Relaxed structures: bilayer NbSe2

The layers stand free in vacuum.

One layer alone (NbSe2), relaxed in r2SCAN+rVV10:
3
Lattice="3.4654 0 0 -1.7327 3.0011 0 0 0 25.92" pbc="T T F"
Se 1.733 1 14.474
Nb 0 0 16.137
Se 1.733 1 17.8
